Relaxed surfaces of Na2GeHgSe4 (I-4)

Miller indices refer to the conventional cell with roughly a = 6.8 Å, c = 10.0 Å. A slab's termination, or an adsorbate's site, needn't be the most stable one. Unless it was free, the lattice is the bulk crystal's, which may come from another functional.

A (101) slab (6 Ge, 6 Hg, 12 Na and 24 Se atoms), relaxed in r2SCAN with the first 22 atoms held:
48
Lattice="6.6948 0 0 0 12.2996 0 0 0 31.6685" pbc="T T F"
Se 5.21 4.624 12.031
Se 1.862 10.774 12.031
Na 3.347 2.506 13.026
Na 0 8.655 13.026
Se 5.336 0.456 13.916
Se 1.988 6.605 13.916
Na 0 4.67 14.43
Na 3.347 10.819 14.43
Se 1.485 2.46 15.367
Se 4.832 8.61 15.367
Ge 0 0.684 15.834
Ge 3.347 6.833 15.834
Se 4.706 4.989 16.408
Se 1.359 11.139 16.408
Hg 3.347 2.848 17.238
Hg 0 8.997 17.238
Se 5.21 0.98 17.647
Se 1.862 7.13 17.647
Na 0 5.011 18.642
Na 3.347 11.161 18.642
Se 1.988 2.961 19.532
Se 5.336 9.111 19.532
Se 5.904 3.704 8.168
Se 2.039 10.619 8.171
Na 0.452 0.956 8.417
Na 0.255 8.541 8.909
Na 3.427 3.803 9.421
Se 1.511 6.086 9.803
Se 4.575 0.369 9.951
Ge 3.274 10.68 10.102
Ge 0.083 4.205 10.233
Se 4.737 8.871 10.749
Se 1.432 2.405 10.948
Hg 6.612 0.049 11.467
Hg 3.465 6.648 11.495
Na 0.145 0.846 19.789
Na 3.412 7.026 19.939
Se 1.525 10.91 21.037
Se 4.793 4.822 21.132
Ge 3.441 2.864 21.392
Ge 0.073 8.986 21.418
Se 4.684 0.927 21.724
Se 1.389 7.158 21.939
Hg 3.641 10.439 22.248
Hg 0.315 4.495 22.267
Na 0.406 0.42 23.213
Se 2.057 3.033 23.347
Se 5.633 9.602 23.438

A (101) slab (3 Ge, 3 Hg, 6 Na and 12 Se atoms), relaxed in r2SCAN with the first 10 atoms held:
24
Lattice="6.6948 0 0 -3.3474 6.1498 0 0 0 30.673" pbc="T T F"
Se -1.485 4.624 12.031
Na 3.347 2.506 13.026
Se 5.336 0.456 13.916
Na 0 4.67 14.43
Se 1.485 2.46 15.367
Ge 0 0.684 15.834
Se -1.988 4.989 16.408
Hg 3.347 2.848 17.238
Se 5.21 0.98 17.647
Na 0 5.011 18.642
Se -1.046 4.372 8.085
Na 0.667 0.593 8.481
Na 3.88 2.938 9.618
Se 4.827 0.216 9.908
Ge 0.019 4.514 10.139
Se 1.336 2.56 10.626
Hg 0.086 0.436 11.803
Se 1.726 2.761 19.324
Na 0.061 0.678 20.237
Se -2.088 4.3 20.934
Se 4.203 0.385 21.23
Ge 3.145 2.428 21.202
Hg -0.043 3.746 22.212
Se 1.86 2.532 23.189

A (112) slab (4 Ge, 4 Hg, 8 Na and 16 Se atoms), relaxed in r2SCAN with the first 12 atoms held:
32
Lattice="7.0018 0 0 0 9.4679 0 0 0 28.5019" pbc="T T F"
Na 0.6 0 13.215
Na 4.101 2.367 13.215
Ge 0.6 4.734 13.215
Hg 4.101 7.101 13.215
Se 5.332 4.823 13.862
Se 1.571 6.745 13.985
Se 1.451 2.723 14.116
Se 4.851 9.379 14.386
Ge 4.402 0 16.703
Hg 0.901 2.367 16.703
Na 4.402 4.734 16.703
Na 0.901 7.101 16.703
Se 4.252 9.21 7.478
Na 6.851 8.438 8.351
Ge 3.974 0.064 9.701
Se 1.658 9.367 10.433
Se 4.865 2.141 10.51
Hg 0.587 2.198 10.523
Na 4.046 4.976 10.52
Se 5.086 7.713 10.812
Se 0.981 4.722 10.87
Se 2.125 0.107 17.37
Se 5.389 1.957 17.585
Se 5.244 7.582 17.84
Se 1.587 4.612 17.856
Na 3.349 2.538 19.472
Na 0.125 0.335 19.699
Hg 3.673 6.529 19.805
Ge 0.61 4.638 20.099
Se 5.265 4.569 20.352
Se 1.337 6.836 20.744
Se 1.224 2.731 21.226
